Relaxed surfaces of NbCr2 (Fd-3m)

Miller indices refer to the conventional cell with roughly a = 7.0 Å. A slab's termination, or an adsorbate's site, needn't be the most stable one. Unless it was free, the lattice is the bulk crystal's, which may come from another functional.

A (110) slab with O added as an adsorbate (24 Cr, 12 Nb and 1 O atoms), relaxed in RPBE with the first 16 atoms held:
37
Lattice="4.9412 6.9879 0 -4.9412 6.9879 0 0 0 20.9565" pbc="T T F"
Cr -1.235 1.809 6.431
Cr 1.235 5.179 6.431
Cr -1.235 8.796 6.431
Cr 1.235 12.167 6.431
Cr 0 0 7.334
Cr -2.471 6.988 7.334
Cr 0 6.988 7.334
Cr 2.471 6.988 7.334
Nb 1.235 2.592 7.457
Nb -1.235 4.396 7.457
Nb 1.235 9.58 7.457
Nb -1.235 11.384 7.457
Cr -1.235 1.747 8.611
Cr -3.706 5.241 8.611
Cr 1.235 5.241 8.611
Cr -1.235 8.735 8.611
Nb -3.724 7.856 9.846
Nb 1.254 7.856 9.846
Cr -2.466 3.489 9.912
Cr -0.004 3.489 9.912
Nb -1.235 6.132 9.869
Nb 3.706 6.106 9.857
Cr -2.478 10.463 9.873
Cr 0.008 10.463 9.873
Cr 1.273 5.231 11.14
Cr 1.197 12.219 11.14
Cr -1.235 8.726 11.166
Cr 3.706 8.718 11.192
Nb 1.162 2.634 12.235
Cr -4.834 6.934 12.234
Cr 2.363 6.934 12.234
Nb 1.309 9.622 12.235
Nb -1.235 11.239 12.205
Nb -1.235 4.523 12.274
Cr -2.584 7.098 12.349
Cr 0.113 7.098 12.349
O -1.235 6.241 13.396

A (110) slab with O added as an adsorbate (24 Cr, 12 Nb and 1 O atoms), relaxed in RPBE with the first 20 atoms held:
37
Lattice="4.9412 6.9879 0 -4.9412 6.9879 0 0 0 20.9565" pbc="T T F"
Cr 0 0 6.228
Cr -2.471 6.988 6.228
Cr 0 6.988 6.228
Cr 2.471 6.988 6.228
Nb 1.235 2.645 6.256
Nb -1.235 4.343 6.256
Nb 1.235 9.633 6.256
Nb -1.235 11.331 6.256
Cr -3.706 5.256 7.306
Cr 1.235 5.256 7.306
Cr -1.235 8.72 7.306
Cr 3.706 8.72 7.306
Cr -2.471 3.494 8.611
Cr 0 3.494 8.611
Cr 2.471 3.494 8.611
Nb -1.235 6.114 8.611
Nb 3.706 6.114 8.611
Nb -3.706 7.861 8.611
Nb 1.235 7.861 8.611
Cr 0 10.482 8.611
Cr -3.696 5.245 9.899
Cr 1.247 5.223 9.892
Cr 3.696 8.73 9.9
Cr -1.247 8.753 9.893
Nb -1.207 4.389 11.013
Nb 1.207 9.586 11.013
Cr 0 0 11.099
Nb 1.21 2.543 11.057
Cr 0 6.987 11.111
Nb -1.21 11.434 11.057
Cr -2.397 7.009 11.15
Cr 2.397 6.967 11.151
Cr -3.571 5.202 12.042
Cr 3.571 8.772 12.042
Cr 1.326 5.031 12.1
Cr -1.326 8.948 12.099
O 2.469 3.495 12.575

A (110) slab (24 Cr and 12 Nb atoms), relaxed in RPBE with the first 16 atoms held:
36
Lattice="4.9412 6.9879 0 -4.9412 6.9879 0 0 0 20.9565" pbc="T T F"
Cr -1.235 1.809 6.431
Cr 1.235 5.179 6.431
Cr -1.235 8.796 6.431
Cr 1.235 12.167 6.431
Cr 0 0 7.334
Cr -2.471 6.988 7.334
Cr 0 6.988 7.334
Cr 2.471 6.988 7.334
Nb 1.235 2.592 7.457
Nb -1.235 4.396 7.457
Nb 1.235 9.58 7.457
Nb -1.235 11.384 7.457
Cr -1.235 1.747 8.611
Cr -3.706 5.241 8.611
Cr 1.235 5.241 8.611
Cr -1.235 8.735 8.611
Nb -3.715 7.852 9.842
Nb 1.245 7.852 9.842
Cr 0.005 3.486 9.899
Nb -1.235 6.127 9.863
Nb 3.706 6.11 9.871
Cr -2.471 10.46 9.891
Cr 0 10.46 9.891
Cr 2.466 10.474 9.899
Cr 1.26 5.223 11.149
Cr 1.21 12.21 11.149
Cr -1.235 8.694 11.188
Cr 3.706 8.732 11.186
Nb -1.235 4.431 12.208
Nb -1.235 11.257 12.228
Nb 1.175 2.628 12.25
Cr -4.875 6.926 12.263
Cr 2.405 6.926 12.263
Cr -2.625 7.12 12.253
Cr 0.154 7.12 12.253
Nb 1.295 9.616 12.25

A (110) slab with CO added as an adsorbate (1 C, 24 Cr, 12 Nb and 1 O atoms), relaxed in RPBE with the first 16 atoms held:
38
Lattice="4.9412 6.9879 0 -4.9412 6.9879 0 0 0 20.9565" pbc="T T F"
Cr -1.235 1.809 6.431
Cr 1.235 5.179 6.431
Cr -1.235 8.796 6.431
Cr 1.235 12.167 6.431
Cr 0 0 7.334
Cr -2.471 6.988 7.334
Cr 0 6.988 7.334
Cr 2.471 6.988 7.334
Nb 1.235 2.592 7.457
Nb -1.235 4.396 7.457
Nb 1.235 9.58 7.457
Nb -1.235 11.384 7.457
Cr -1.235 1.747 8.611
Cr -3.706 5.241 8.611
Cr 1.235 5.241 8.611
Cr -1.235 8.735 8.611
Cr -0.007 3.494 9.931
Cr 2.461 3.524 9.871
Nb -1.243 6.111 9.864
Nb 3.705 6.125 9.855
Nb -3.717 7.852 9.85
Nb 1.234 7.852 9.859
Cr 0.022 10.494 9.868
Cr -2.46 3.478 9.975
Cr -1.261 8.769 10.996
Cr -1.213 1.72 11.193
Cr 1.271 5.267 11.203
Cr 1.216 12.244 11.211
Nb 1.303 2.67 12.215
Cr 2.44 6.921 12.156
Cr -4.826 6.976 12.17
Nb -1.287 4.366 12.265
Cr -0.132 6.996 12.295
Nb 1.065 9.497 12.308
Nb -1.171 11.319 12.296
Cr -2.316 7.124 12.365
C -1.054 8.698 13.041
O -0.67 9.799 13.785

A (110) slab (24 Cr and 12 Nb atoms), relaxed in RPBE with the first 16 atoms held:
36
Lattice="4.9412 6.9879 0 -4.9412 6.9879 0 0 0 20.9565" pbc="T T F"
Cr -1.235 1.809 6.431
Cr 1.235 5.179 6.431
Cr -1.235 8.796 6.431
Cr 1.235 12.167 6.431
Cr 0 0 7.334
Cr -2.471 6.988 7.334
Cr 0 6.988 7.334
Cr 2.471 6.988 7.334
Nb 1.235 2.592 7.457
Nb -1.235 4.396 7.457
Nb 1.235 9.58 7.457
Nb -1.235 11.384 7.457
Cr -1.235 1.747 8.611
Cr -3.706 5.241 8.611
Cr 1.235 5.241 8.611
Cr -1.235 8.735 8.611
Nb 1.236 7.848 9.834
Nb -3.706 7.856 9.841
Cr -2.455 3.475 9.863
Cr 0.011 3.498 9.92
Cr 2.46 3.498 9.92
Nb -1.238 6.125 9.866
Nb 3.708 6.125 9.866
Cr -0.016 10.462 9.862
Cr 1.235 12.123 11.134
Cr 1.236 5.329 11.196
Cr -1.237 8.711 11.191
Cr 3.708 8.711 11.191
Nb -1.254 4.345 12.221
Cr -0.098 6.948 12.173
Cr 2.569 6.948 12.173
Nb 1.236 9.584 12.203
Nb -1.217 11.331 12.22
Nb 1.235 2.654 12.255
Cr -4.689 7.033 12.328
Cr -2.722 7.035 12.328

A (110) slab with O added as an adsorbate (24 Cr, 12 Nb and 1 O atoms), relaxed in RPBE with the first 16 atoms held:
37
Lattice="4.9412 6.9879 0 -4.9412 6.9879 0 0 0 20.9565" pbc="T T F"
Cr -1.235 1.809 6.431
Cr 1.235 5.179 6.431
Cr -1.235 8.796 6.431
Cr 1.235 12.167 6.431
Cr 0 0 7.334
Cr -2.471 6.988 7.334
Cr 0 6.988 7.334
Cr 2.471 6.988 7.334
Nb 1.235 2.592 7.457
Nb -1.235 4.396 7.457
Nb 1.235 9.58 7.457
Nb -1.235 11.384 7.457
Cr -1.235 1.747 8.611
Cr -3.706 5.241 8.611
Cr 1.235 5.241 8.611
Cr -1.235 8.735 8.611
Nb -3.693 7.853 9.839
Nb 1.218 7.862 9.847
Cr 0.003 3.476 9.866
Nb -1.229 6.108 9.853
Nb 3.708 6.131 9.872
Cr -2.461 10.469 9.89
Cr 0 10.492 9.931
Cr 2.461 10.467 9.881
Cr 1.198 5.201 11.13
Cr -3.662 5.28 11.158
Cr -1.258 8.714 11.186
Cr 3.699 8.715 11.172
Nb 1.288 2.615 12.221
Nb -1.227 4.257 12.203
Cr -2.497 6.906 12.172
Nb 1.147 9.636 12.232
Cr -0.006 0.091 12.325
Cr 0.136 6.978 12.288
Nb -1.283 11.495 12.275
Cr 2.256 7.079 12.358
O 3.635 6.226 13.4

A (111) slab (8 Cr and 4 Nb atoms), relaxed in RPBE with the first 6 atoms held:
12
Lattice="4.9412 0 0 -2.4706 4.2792 0 0 0 21.336" pbc="T T F"
Cr 1.235 0.653 6.243
Cr -0.052 2.883 6.243
Cr 2.523 2.883 6.243
Nb 3.706 0.713 7.653
Cr 1.235 2.14 8.157
Nb -1.235 3.566 8.662
Cr 0 1.426 10.162
Cr 2.471 1.426 10.162
Cr 1.235 3.566 10.162
Nb -1.235 3.566 11.664
Cr 3.706 0.713 12.135
Nb 1.235 2.14 12.536

A (111) slab (8 Cr and 4 Nb atoms), relaxed in RPBE with the first 6 atoms held:
12
Lattice="4.9412 0 0 -2.4706 4.2792 0 0 0 21.336" pbc="T T F"
Nb 1.235 2.14 6.287
Cr 3.706 0.713 6.687
Nb -1.235 3.566 7.163
Cr 0 1.426 8.662
Cr 2.471 1.426 8.662
Cr 1.235 3.566 8.662
Nb -1.235 3.566 10.132
Cr 1.235 2.14 10.658
Nb 3.706 0.713 11.226
Cr 1.235 0.655 12.583
Cr -0.051 2.882 12.583
Cr 2.521 2.882 12.583

A (111) slab with O added as an adsorbate (24 Cr, 12 Nb and 1 O atoms), relaxed in RPBE with the first 18 atoms held:
37
Lattice="0 8.5584 0 -7.4118 4.2792 0 0 0 21.336" pbc="T T F"
Nb -3.706 2.14 6.287
Nb -6.176 6.419 6.287
Nb -1.235 6.419 6.287
Cr -1.235 0.713 6.687
Cr -3.706 4.992 6.687
Cr -6.176 9.272 6.687
Nb -6.176 3.566 7.163
Nb -1.235 3.566 7.163
Nb -3.706 7.845 7.163
Cr -2.471 1.426 8.662
Cr 0 1.426 8.662
Cr -3.706 3.566 8.662
Cr -4.941 5.706 8.662
Cr -2.471 5.706 8.662
Cr 0 5.706 8.662
Cr -6.176 7.845 8.662
Cr -1.235 7.845 8.662
Cr -4.941 9.985 8.662
Nb -1.244 3.571 10.124
Nb -3.698 7.85 10.124
Nb -6.176 12.115 10.124
Cr -3.706 2.14 10.65
Cr -1.235 6.419 10.65
Cr -6.176 6.419 10.682
Nb -1.194 0.737 11.222
Nb -3.747 5.016 11.222
Nb -6.176 9.224 11.222
Cr -0.054 2.884 12.636
Cr -2.448 2.976 12.565
Cr -6.176 4.93 12.636
Cr -1.33 4.911 12.565
Cr -4.887 7.163 12.636
Cr -2.493 7.255 12.565
Cr -3.611 9.19 12.565
Cr -7.294 11.37 12.565
Cr -5.059 11.37 12.565
O -6.176 6.419 13.802

A (111) slab with O added as an adsorbate (24 Cr, 12 Nb and 1 O atoms), relaxed in RPBE with the first 18 atoms held:
37
Lattice="0 8.5584 0 -7.4118 4.2792 0 0 0 21.336" pbc="T T F"
Cr -4.993 2.883 6.243
Cr -2.418 2.883 6.243
Cr -0.052 2.883 6.243
Cr -6.176 4.932 6.243
Cr -1.235 4.932 6.243
Cr -4.889 7.162 6.243
Cr -2.523 7.162 6.243
Cr -3.706 9.211 6.243
Cr -7.36 11.441 6.243
Nb -1.235 0.713 7.653
Nb -3.706 4.992 7.653
Nb -6.176 9.272 7.653
Cr -3.706 2.14 8.157
Cr -6.176 6.419 8.157
Cr -1.235 6.419 8.157
Nb -6.176 3.566 8.662
Nb -1.235 3.566 8.662
Nb -3.706 7.845 8.662
Cr -2.476 5.708 10.149
Cr -3.719 3.543 10.158
Cr -7.401 5.714 10.166
Cr -4.936 5.702 10.169
Cr -0.017 5.719 10.161
Cr -6.178 7.858 10.185
Cr -1.237 7.866 10.18
Cr -4.951 9.986 10.151
Cr -2.449 9.971 10.167
Nb -1.23 3.536 11.637
Nb -3.699 7.882 11.658
Nb -6.25 12.131 11.728
Cr -3.719 5.054 12.073
Cr -6.176 9.244 12.108
Cr -1.345 9.324 12.263
Nb -3.714 2.148 12.525
Nb -1.34 6.323 12.523
Nb -6.231 6.397 12.581
O -7.192 4.697 13.26

A (111) slab (24 Cr and 12 Nb atoms), relaxed in RPBE with the first 18 atoms held:
36
Lattice="0 8.5584 0 -7.4118 4.2792 0 0 0 21.336" pbc="T T F"
Nb -3.706 2.14 6.287
Nb -6.176 6.419 6.287
Nb -1.235 6.419 6.287
Cr -1.235 0.713 6.687
Cr -3.706 4.992 6.687
Cr -6.176 9.272 6.687
Nb -6.176 3.566 7.163
Nb -1.235 3.566 7.163
Nb -3.706 7.845 7.163
Cr -2.471 1.426 8.662
Cr 0 1.426 8.662
Cr -3.706 3.566 8.662
Cr -4.941 5.706 8.662
Cr -2.471 5.706 8.662
Cr 0 5.706 8.662
Cr -6.176 7.845 8.662
Cr -1.235 7.845 8.662
Cr -4.941 9.985 8.662
Nb -1.236 3.567 10.132
Nb -3.705 7.846 10.132
Nb -6.176 12.123 10.132
Cr -3.706 2.14 10.658
Cr -6.176 6.419 10.659
Cr -1.235 6.419 10.658
Nb -1.235 0.713 11.225
Nb -3.706 4.993 11.225
Nb -6.176 9.271 11.225
Cr -2.421 2.883 12.584
Cr -0.049 2.881 12.584
Cr -6.176 4.936 12.584
Cr -1.236 4.935 12.584
Cr -4.893 7.16 12.584
Cr -2.52 7.162 12.584
Cr -3.705 9.214 12.584
Cr -7.361 11.439 12.584
Cr -4.992 11.439 12.584

A (111) slab with CO added as an adsorbate (1 C, 24 Cr, 12 Nb and 1 O atoms), relaxed in RPBE with the first 18 atoms held:
38
Lattice="0 8.5584 0 -7.4118 4.2792 0 0 0 21.336" pbc="T T F"
Cr -4.993 2.883 6.243
Cr -2.418 2.883 6.243
Cr -0.052 2.883 6.243
Cr -6.176 4.932 6.243
Cr -1.235 4.932 6.243
Cr -4.889 7.162 6.243
Cr -2.523 7.162 6.243
Cr -3.706 9.211 6.243
Cr -7.36 11.441 6.243
Nb -1.235 0.713 7.653
Nb -3.706 4.992 7.653
Nb -6.176 9.272 7.653
Cr -3.706 2.14 8.157
Cr -6.176 6.419 8.157
Cr -1.235 6.419 8.157
Nb -6.176 3.566 8.662
Nb -1.235 3.566 8.662
Nb -3.706 7.845 8.662
Cr -0.021 1.431 10.23
Cr -3.714 3.581 10.227
Cr -4.944 5.721 10.157
Cr -2.447 5.711 10.151
Cr -1.23 7.832 10.151
Cr -6.174 7.861 10.174
Cr -7.385 9.978 10.164
Cr -4.953 9.982 10.167
Cr -2.485 9.979 10.187
Nb -6.202 3.601 11.639
Nb -1.229 3.59 11.675
Nb -3.683 7.837 11.657
Cr -1.187 0.888 12.124
Cr -3.751 4.867 12.077
Cr -6.312 9.342 12.271
Nb -1.222 6.445 12.515
Nb -6.069 6.584 12.605
Nb -3.822 10.541 12.645
C -4.885 8.442 13.351
O -5.107 9.568 14.079

A (111) slab with CO added as an adsorbate (1 C, 24 Cr, 12 Nb and 1 O atoms), relaxed in RPBE with the first 18 atoms held:
38
Lattice="0 8.5584 0 -7.4118 4.2792 0 0 0 21.336" pbc="T T F"
Cr -4.993 2.883 6.243
Cr -2.418 2.883 6.243
Cr -0.052 2.883 6.243
Cr -6.176 4.932 6.243
Cr -1.235 4.932 6.243
Cr -4.889 7.162 6.243
Cr -2.523 7.162 6.243
Cr -3.706 9.211 6.243
Cr -7.36 11.441 6.243
Nb -1.235 0.713 7.653
Nb -3.706 4.992 7.653
Nb -6.176 9.272 7.653
Cr -3.706 2.14 8.157
Cr -6.176 6.419 8.157
Cr -1.235 6.419 8.157
Nb -6.176 3.566 8.662
Nb -1.235 3.566 8.662
Nb -3.706 7.845 8.662
Cr -2.483 1.435 10.153
Cr -0.011 1.431 10.172
Cr -3.706 3.548 10.165
Cr -4.924 5.704 10.227
Cr -2.445 5.698 10.168
Cr -6.192 7.857 10.172
Cr -1.231 7.859 10.21
Cr -7.408 9.972 10.166
Cr -4.954 9.971 10.161
Nb -1.28 3.539 11.69
Nb -3.695 7.869 11.651
Nb -6.177 12.084 11.668
Cr -3.838 5.063 12.082
Cr -1.145 9.166 12.113
Cr -6.103 9.32 12.294
Nb -3.758 10.625 12.543
Nb -1.184 6.333 12.592
Nb -6.224 6.558 12.564
C -0.003 4.47 13.452
O -1.236 4.376 13.894

A (111) slab with CO added as an adsorbate (1 C, 24 Cr, 12 Nb and 1 O atoms), relaxed in RPBE with the first 18 atoms held:
38
Lattice="0 8.5584 0 -7.4118 4.2792 0 0 0 21.336" pbc="T T F"
Cr -4.993 2.883 6.243
Cr -2.418 2.883 6.243
Cr -0.052 2.883 6.243
Cr -6.176 4.932 6.243
Cr -1.235 4.932 6.243
Cr -4.889 7.162 6.243
Cr -2.523 7.162 6.243
Cr -3.706 9.211 6.243
Cr -7.36 11.441 6.243
Nb -1.235 0.713 7.653
Nb -3.706 4.992 7.653
Nb -6.176 9.272 7.653
Cr -3.706 2.14 8.157
Cr -6.176 6.419 8.157
Cr -1.235 6.419 8.157
Nb -6.176 3.566 8.662
Nb -1.235 3.566 8.662
Nb -3.706 7.845 8.662
Cr -0.013 1.423 10.161
Cr -3.707 3.572 10.192
Cr -4.938 5.712 10.173
Cr -2.458 5.713 10.161
Cr -0.007 5.701 10.169
Cr -6.178 7.832 10.162
Cr -1.238 7.859 10.159
Cr -4.949 9.982 10.192
Cr -2.469 9.983 10.194
Nb -1.236 3.537 11.645
Nb -3.678 7.862 11.645
Nb -6.215 12.144 11.642
Cr -3.731 4.925 12.097
Cr -6.119 9.316 12.102
Cr -1.248 0.722 12.306
Nb -6.231 6.393 12.527
Nb -1.238 6.476 12.523
Nb -3.717 2.148 12.686
C -2.042 1.205 13.878
O -2.877 1.692 14.678

A (111) slab with CO added as an adsorbate (1 C, 24 Cr, 12 Nb and 1 O atoms), relaxed in RPBE with the first 18 atoms held:
38
Lattice="0 8.5584 0 -7.4118 4.2792 0 0 0 21.336" pbc="T T F"
Cr -4.993 2.883 6.243
Cr -2.418 2.883 6.243
Cr -0.052 2.883 6.243
Cr -6.176 4.932 6.243
Cr -1.235 4.932 6.243
Cr -4.889 7.162 6.243
Cr -2.523 7.162 6.243
Cr -3.706 9.211 6.243
Cr -7.36 11.441 6.243
Nb -1.235 0.713 7.653
Nb -3.706 4.992 7.653
Nb -6.176 9.272 7.653
Cr -3.706 2.14 8.157
Cr -6.176 6.419 8.157
Cr -1.235 6.419 8.157
Nb -6.176 3.566 8.662
Nb -1.235 3.566 8.662
Nb -3.706 7.845 8.662
Cr -2.47 1.431 10.175
Cr -3.706 3.568 10.164
Cr -7.408 5.703 10.175
Cr -4.939 5.705 10.164
Cr -2.472 5.705 10.164
Cr -0.004 5.703 10.175
Cr -6.173 7.843 10.175
Cr -1.239 7.843 10.175
Cr -4.942 9.989 10.175
Nb -1.229 3.563 11.645
Nb -3.706 7.852 11.645
Nb -6.182 12.121 11.645
Cr -1.235 0.713 12.117
Cr -6.176 9.272 12.117
Cr -3.706 4.992 12.279
Nb -3.706 2.242 12.558
Nb -6.088 6.368 12.558
Nb -1.324 6.368 12.558
C -3.706 4.992 14.157
O -3.706 4.992 15.342

A (111) slab (24 Cr and 12 Nb atoms), relaxed in RPBE with the first 18 atoms held:
36
Lattice="0 8.5584 0 -7.4118 4.2792 0 0 0 21.336" pbc="T T F"
Cr -4.993 2.883 6.243
Cr -2.418 2.883 6.243
Cr -0.052 2.883 6.243
Cr -6.176 4.932 6.243
Cr -1.235 4.932 6.243
Cr -4.889 7.162 6.243
Cr -2.523 7.162 6.243
Cr -3.706 9.211 6.243
Cr -7.36 11.441 6.243
Nb -1.235 0.713 7.653
Nb -3.706 4.992 7.653
Nb -6.176 9.272 7.653
Cr -3.706 2.14 8.157
Cr -6.176 6.419 8.157
Cr -1.235 6.419 8.157
Nb -6.176 3.566 8.662
Nb -1.235 3.566 8.662
Nb -3.706 7.845 8.662
Cr -2.477 1.43 10.16
Cr -0.002 1.427 10.163
Cr -3.703 3.564 10.164
Cr -4.932 5.7 10.169
Cr -2.464 5.707 10.16
Cr -0.001 5.702 10.161
Cr -6.179 7.837 10.161
Cr -1.238 7.852 10.166
Cr -4.95 9.979 10.167
Nb -1.235 3.565 11.655
Nb -3.709 7.844 11.662
Nb -6.178 12.122 11.668
Cr -3.765 4.994 12.14
Cr -1.211 9.222 12.136
Cr -6.148 9.315 12.14
Nb -3.68 2.141 12.536
Nb -6.194 6.44 12.539
Nb -1.25 6.389 12.536

A (311) slab with O added as an adsorbate (80 Cr, 40 Nb and 1 O atoms), relaxed in RPBE with the first 66 atoms held:
121
Lattice="9.8824 0 0 0 16.3881 0 0 0 25.3147" pbc="T T F"
Cr 3.706 3.423 6.404
Cr 8.647 3.423 6.404
Nb 1.235 6.934 6.992
Nb 6.176 6.934 6.992
Nb 3.706 15.482 7.057
Nb 8.647 15.482 7.057
Cr 3.706 5.436 7.179
Cr 8.647 5.436 7.179
Cr 0.24 9.581 7.219
Cr 2.23 9.581 7.219
Cr 5.181 9.581 7.219
Cr 7.172 9.581 7.219
Cr 2.479 1.524 7.304
Cr 4.932 1.524 7.304
Cr 7.421 1.524 7.304
Cr 9.874 1.524 7.304
Cr 1.235 13.899 7.394
Cr 6.176 13.899 7.394
Nb 1.235 4.052 7.532
Nb 6.176 4.052 7.532
Nb 3.706 12.412 7.595
Nb 8.647 12.412 7.595
Cr 3.706 7.681 8.121
Cr 8.647 7.681 8.121
Cr 1.235 16.163 8.246
Cr 6.176 16.163 8.246
Nb 1.235 11.541 8.93
Nb 6.176 11.541 8.93
Nb 3.706 3.341 9.143
Nb 8.647 3.341 9.143
Cr 3.706 9.998 9.133
Cr 8.647 9.998 9.133
Cr 0.004 5.924 9.318
Cr 2.467 5.924 9.318
Cr 4.945 5.924 9.318
Cr 7.408 5.924 9.318
Cr 0.013 14.225 9.296
Cr 2.458 14.225 9.296
Cr 4.954 14.225 9.296
Cr 7.399 14.225 9.296
Cr 1.235 1.907 9.453
Cr 6.176 1.907 9.453
Nb 1.235 8.506 9.521
Nb 6.176 8.506 9.521
Nb 3.706 0.409 9.684
Nb 8.647 0.409 9.684
Cr 3.706 12.296 10.267
Cr 8.647 12.296 10.267
Cr 1.235 4.103 10.404
Cr 6.176 4.103 10.404
Nb 3.706 7.804 11.077
Nb 8.647 7.804 11.077
Nb 1.235 16.027 11.223
Nb 6.176 16.027 11.223
Cr 2.473 10.415 11.267
Cr 4.939 10.415 11.267
Cr 7.414 10.415 11.267
Cr 9.88 10.415 11.267
Cr 1.235 6.332 11.407
Cr 6.176 6.332 11.407
Cr 3.706 14.526 11.407
Cr 8.647 14.526 11.407
Cr 2.473 2.248 11.547
Cr 4.939 2.248 11.547
Cr 7.414 2.248 11.547
Cr 9.88 2.248 11.547
Nb 1.238 13.035 11.601
Nb 6.174 13.018 11.586
Nb 3.7 4.859 11.741
Nb 8.655 4.858 11.743
Cr 1.235 8.566 12.41
Cr 6.175 8.564 12.41
Cr 8.633 0.359 12.537
Cr 3.718 0.375 12.56
Nb 3.7 12.277 13.149
Nb 8.65 12.268 13.132
Nb 6.178 4.154 13.306
Nb 1.237 4.137 13.365
Cr 1.233 10.765 13.37
Cr 6.175 10.764 13.361
Cr 2.479 6.747 13.484
Cr 4.95 6.742 13.507
Cr 7.404 6.737 13.506
Cr 9.877 6.752 13.485
Cr 7.375 14.85 13.51
Cr 4.972 14.853 13.488
Cr 9.879 14.843 13.557
Cr 2.483 14.865 13.553
Cr 3.698 2.658 13.665
Cr 8.651 2.659 13.663
Nb 3.704 9.335 13.667
Nb 8.651 9.331 13.662
Nb 1.24 1.105 13.892
Nb 6.169 1.105 13.874
Cr 1.268 12.912 14.605
Cr 6.165 12.943 14.553
Cr 3.721 4.975 14.71
Cr 8.63 4.98 14.706
Nb 8.587 0.299 15.246
Nb 1.242 8.601 15.281
Nb 6.186 8.634 15.282
Nb 3.796 0.297 15.355
Cr 1.216 15.242 15.378
Cr 2.556 3.034 15.455
Cr 9.79 3.117 15.474
Cr 9.832 11.122 15.515
Cr 2.46 11.171 15.51
Cr 4.922 11.174 15.488
Cr 7.419 11.17 15.486
Cr 3.726 7.263 15.632
Cr 8.638 7.265 15.635
Cr 6.27 15.218 15.647
Cr 5.23 3.083 15.666
Cr 7.132 3.081 15.661
Nb 8.579 13.642 15.745
Nb 6.175 5.725 15.84
Nb 1.236 5.792 15.799
Nb 3.817 13.694 15.773
Cr 3.708 9.245 16.399
Cr 8.704 9.244 16.416
O 4.662 15.371 16.673

A (311) slab with O added as an adsorbate (80 Cr, 40 Nb and 1 O atoms), relaxed in RPBE with the first 66 atoms held:
121
Lattice="9.8824 0 0 0 16.3881 0 0 0 25.3147" pbc="T T F"
Cr 3.706 3.423 6.404
Cr 8.647 3.423 6.404
Nb 1.235 6.934 6.992
Nb 6.176 6.934 6.992
Nb 3.706 15.482 7.057
Nb 8.647 15.482 7.057
Cr 3.706 5.436 7.179
Cr 8.647 5.436 7.179
Cr 0.24 9.581 7.219
Cr 2.23 9.581 7.219
Cr 5.181 9.581 7.219
Cr 7.172 9.581 7.219
Cr 2.479 1.524 7.304
Cr 4.932 1.524 7.304
Cr 7.421 1.524 7.304
Cr 9.874 1.524 7.304
Cr 1.235 13.899 7.394
Cr 6.176 13.899 7.394
Nb 1.235 4.052 7.532
Nb 6.176 4.052 7.532
Nb 3.706 12.412 7.595
Nb 8.647 12.412 7.595
Cr 3.706 7.681 8.121
Cr 8.647 7.681 8.121
Cr 1.235 16.163 8.246
Cr 6.176 16.163 8.246
Nb 1.235 11.541 8.93
Nb 6.176 11.541 8.93
Nb 3.706 3.341 9.143
Nb 8.647 3.341 9.143
Cr 3.706 9.998 9.133
Cr 8.647 9.998 9.133
Cr 0.004 5.924 9.318
Cr 2.467 5.924 9.318
Cr 4.945 5.924 9.318
Cr 7.408 5.924 9.318
Cr 0.013 14.225 9.296
Cr 2.458 14.225 9.296
Cr 4.954 14.225 9.296
Cr 7.399 14.225 9.296
Cr 1.235 1.907 9.453
Cr 6.176 1.907 9.453
Nb 1.235 8.506 9.521
Nb 6.176 8.506 9.521
Nb 3.706 0.409 9.684
Nb 8.647 0.409 9.684
Cr 3.706 12.296 10.267
Cr 8.647 12.296 10.267
Cr 1.235 4.103 10.404
Cr 6.176 4.103 10.404
Nb 3.706 7.804 11.077
Nb 8.647 7.804 11.077
Nb 1.235 16.027 11.223
Nb 6.176 16.027 11.223
Cr 2.473 10.415 11.267
Cr 4.939 10.415 11.267
Cr 7.414 10.415 11.267
Cr 9.88 10.415 11.267
Cr 1.235 6.332 11.407
Cr 6.176 6.332 11.407
Cr 3.706 14.526 11.407
Cr 8.647 14.526 11.407
Cr 2.473 2.248 11.547
Cr 4.939 2.248 11.547
Cr 7.414 2.248 11.547
Cr 9.88 2.248 11.547
Nb 1.233 13.028 11.593
Nb 6.179 13.028 11.593
Nb 3.706 4.857 11.746
Nb 8.647 4.867 11.734
Cr 1.235 8.559 12.413
Cr 6.176 8.559 12.413
Cr 3.706 0.372 12.555
Cr 8.647 0.374 12.557
Nb 3.706 12.261 13.129
Nb 8.647 12.263 13.127
Nb 1.23 4.142 13.323
Nb 6.182 4.142 13.323
Cr 1.233 10.757 13.36
Cr 6.178 10.757 13.36
Cr 0.004 6.736 13.502
Cr 2.467 6.74 13.496
Cr 4.945 6.74 13.496
Cr 7.408 6.736 13.502
Cr 2.457 14.838 13.53
Cr 4.954 14.838 13.53
Cr 0.007 14.853 13.54
Cr 7.404 14.853 13.54
Cr 8.647 2.682 13.607
Cr 3.706 2.674 13.681
Nb 3.706 9.328 13.67
Nb 8.647 9.327 13.669
Nb 1.211 1.128 13.883
Nb 6.201 1.128 13.883
Cr 1.233 12.892 14.571
Cr 6.179 12.892 14.571
Cr 8.647 4.943 14.673
Cr 3.706 4.99 14.693
Nb 3.706 0.292 15.217
Nb 1.239 8.607 15.285
Nb 6.173 8.607 15.285
Nb 8.647 0.374 15.384
Cr 1.243 15.176 15.413
Cr 6.169 15.176 15.413
Cr 2.284 3.073 15.54
Cr 5.128 3.073 15.54
Cr 2.47 11.139 15.51
Cr 4.942 11.139 15.51
Cr 7.424 11.133 15.51
Cr 9.871 11.133 15.51
Cr 3.706 7.229 15.633
Cr 8.647 7.235 15.62
Cr 0.072 2.992 15.66
Cr 7.34 2.992 15.66
Nb 3.706 13.569 15.747
Nb 8.647 13.603 15.733
Nb 1.227 5.673 15.812
Nb 6.185 5.673 15.812
Cr 3.706 9.237 16.409
Cr 8.647 9.217 16.411
O 8.646 1.958 16.652
